Relaxed structures: Fd-3m C(100) on Pmc21 AlInN2(100) [wurtzite (11-20)]

5 cells of C(100) on 1 of AlInN2(100), with [031] along [001]; the film is strained by +2.4% and −4.6% in the plane and +0.5% along its normal. The learned potential PET-MAD placed the film on the substrate, for up to three pairs of terminations. DFT then relaxed up to 6 Å on each side of the interface, with the rest of the substrate held and the rest of the film rigid, and the same atoms of each slab alone.

The strained slab of Fd-3m C(100) alone (C80H10), relaxed in r2SCAN+rVV10:
90
Lattice="5.3682 0 0 0 5.7621 0 0 0 28" pbc="T T F"
C 2.383 2.17 6.78
C 3.811 0.09 6.979
C 5.043 0.707 6.959
C 4.885 3.511 6.97
C 0.746 4.129 6.974
C 2.801 1.015 7.603
C 4.968 2.113 7.637
C 1.738 3.195 7.628
C 3.947 4.479 7.654
C 0.612 5.506 7.651
C 1.735 0.358 8.499
C 2.821 3.869 8.503
C 3.864 1.629 8.592
C 0.695 2.601 8.599
C 4.963 4.997 8.681
C 2.272 4.993 9.42
C 4.422 0.409 9.497
C 1.216 1.502 9.46
C 3.341 2.725 9.459
C 0.129 3.816 9.497
C 0.136 0.962 10.375
C 2.277 2.113 10.362
C 4.42 3.265 10.378
C 1.207 4.408 10.359
C 3.341 5.576 10.357
C 2.812 0.959 11.257
C 4.959 2.112 11.257
C 1.738 3.264 11.257
C 3.885 4.417 11.257
C 0.665 5.569 11.257
C 1.738 0.383 12.152
C 3.885 1.536 12.152
C 0.665 2.688 12.152
C 2.812 3.841 12.152
C 4.959 4.993 12.152
C 4.422 0.383 13.045
C 1.201 1.536 13.045
C 3.349 2.688 13.045
C 0.128 3.84 13.045
C 2.275 4.993 13.045
C 0.128 0.959 13.941
C 2.275 2.112 13.941
C 4.422 3.264 13.941
C 1.201 4.417 13.941
C 3.349 5.569 13.941
C 2.812 0.959 14.834
C 4.959 2.112 14.834
C 1.738 3.264 14.834
C 3.885 4.417 14.834
C 0.665 5.569 14.834
C 1.738 0.383 15.729
C 3.885 1.536 15.729
C 0.665 2.688 15.729
C 2.812 3.841 15.729
C 4.959 4.993 15.729
C 4.422 0.383 16.618
C 1.201 1.536 16.618
C 3.348 2.688 16.618
C 0.128 3.84 16.618
C 2.275 4.993 16.618
C 0.128 0.96 17.512
C 2.275 2.112 17.512
C 4.422 3.264 17.512
C 1.201 4.417 17.512
C 3.348 5.569 17.512
C 2.811 0.96 18.398
C 4.958 2.112 18.398
C 1.737 3.265 18.398
C 3.884 4.417 18.398
C 0.663 5.569 18.398
C 1.738 0.378 19.302
C 3.885 1.53 19.302
C 0.665 2.683 19.302
C 2.812 3.835 19.302
C 4.959 4.988 19.302
C 4.542 0.446 20.138
C 1.321 1.598 20.138
C 3.468 2.751 20.138
C 0.247 3.903 20.138
C 2.394 5.055 20.138
H 0.128 0.782 20.38
H 2.275 1.934 20.38
H 4.422 3.087 20.38
H 1.201 4.239 20.38
H 3.349 5.392 20.38
H 4.192 0.359 21.171
H 0.972 1.512 21.171
H 3.119 2.664 21.171
H 5.266 3.816 21.171
H 2.045 4.969 21.171

The interface (Al12C80H10In12N24), relaxed in r2SCAN+rVV10:
138
Lattice="5.3682 0 0 0 5.7621 0 0 0 48" pbc="T T F"
N 1.823 2.096 7.012
N 4.508 3.668 7.011
Al 0.074 2.176 7.325
Al 2.759 3.588 7.326
In 2.658 0.976 8.596
In 5.342 4.79 8.597
N 4.833 1.093 8.718
N 2.15 4.671 8.719
N 1.902 2.084 10.307
N 4.587 3.679 10.306
Al 0.015 1.969 10.355
Al 2.7 3.794 10.354
In 2.688 1.014 11.967
N 4.87 1.093 11.967
In 0.004 4.748 11.967
N 2.185 4.669 11.967
Al 0.011 1.957 13.611
N 1.888 2.109 13.611
N 4.572 3.653 13.611
Al 2.695 3.805 13.611
In 2.688 1.014 15.255
N 4.87 1.093 15.255
In 0.004 4.748 15.255
N 2.185 4.669 15.255
Al 0.011 1.957 16.899
N 1.888 2.109 16.899
N 4.572 3.653 16.899
Al 2.695 3.805 16.899
In 2.688 1.014 18.543
N 4.87 1.093 18.543
In 0.004 4.748 18.543
N 2.185 4.669 18.543
Al 0.011 1.957 20.187
N 1.888 2.109 20.187
N 4.572 3.653 20.187
Al 2.695 3.805 20.187
N 4.879 1.044 21.826
In 0.026 4.728 21.79
N 2.2 4.747 21.841
In 2.702 1.084 21.879
N 4.536 3.506 23.317
N 1.825 2.271 23.428
Al 2.75 3.891 23.449
Al 0.007 1.832 23.512
In 0.122 4.517 24.869
N 4.774 0.736 25.041
In 2.732 1.679 25.253
N 2.409 4.845 25.27
C 5.132 0.69 26.547
C 2.51 4.903 26.572
C 1.19 1.321 26.716
C 3.94 2.855 26.716
C 0.008 3.572 26.709
C 1.987 0.306 27.489
C 4.238 1.579 27.505
C 0.891 2.6 27.518
C 3.097 3.83 27.478
C 5.21 4.953 27.477
C 3.107 0.933 28.345
C 1.999 3.218 28.357
C 4.12 4.465 28.414
C 0.939 5.469 28.408
C 5.242 2.074 28.49
C 0.406 0.907 29.315
C 2.552 2.078 29.256
C 4.69 3.251 29.309
C 1.471 4.359 29.289
C 3.611 5.566 29.294
C 4.694 0.35 30.198
C 1.484 1.496 30.184
C 3.616 2.663 30.181
C 0.397 3.807 30.197
C 2.541 4.962 30.186
C 2.011 0.351 31.079
C 4.158 1.504 31.079
C 0.938 2.656 31.079
C 3.085 3.809 31.079
C 5.232 4.961 31.079
C 3.085 0.928 31.975
C 5.232 2.08 31.975
C 2.011 3.233 31.975
C 4.158 4.385 31.975
C 0.938 5.538 31.975
C 0.401 0.928 32.868
C 2.548 2.08 32.868
C 4.695 3.233 32.868
C 1.474 4.385 32.868
C 3.622 5.537 32.868
C 4.695 0.352 33.763
C 1.474 1.504 33.763
C 3.622 2.656 33.763
C 0.401 3.809 33.763
C 2.548 4.961 33.763
C 2.011 0.351 34.656
C 4.158 1.504 34.656
C 0.938 2.656 34.656
C 3.085 3.809 34.656
C 5.232 4.961 34.656
C 3.085 0.928 35.552
C 5.232 2.08 35.552
C 2.011 3.233 35.552
C 4.158 4.385 35.552
C 0.938 5.538 35.552
C 0.4 0.928 36.441
C 2.548 2.08 36.441
C 4.695 3.232 36.441
C 1.474 4.385 36.441
C 3.621 5.537 36.441
C 4.695 0.352 37.335
C 1.474 1.504 37.335
C 3.621 2.657 37.335
C 0.4 3.809 37.335
C 2.548 4.962 37.335
C 2.01 0.352 38.22
C 4.157 1.504 38.22
C 0.936 2.657 38.22
C 3.083 3.809 38.22
C 5.231 4.962 38.22
C 3.085 0.922 39.125
C 5.232 2.075 39.125
C 2.011 3.227 39.125
C 4.158 4.38 39.125
C 0.938 5.532 39.125
C 0.52 0.99 39.961
C 2.667 2.143 39.961
C 4.815 3.295 39.961
C 1.594 4.447 39.961
C 3.741 5.6 39.961
H 4.695 0.174 40.203
H 1.474 1.327 40.203
H 3.621 2.479 40.203
H 0.401 3.631 40.203
H 2.548 4.784 40.203
H 0.171 0.904 40.993
H 2.318 2.056 40.993
H 4.465 3.209 40.993
H 1.244 4.361 40.993
H 3.392 5.513 40.993
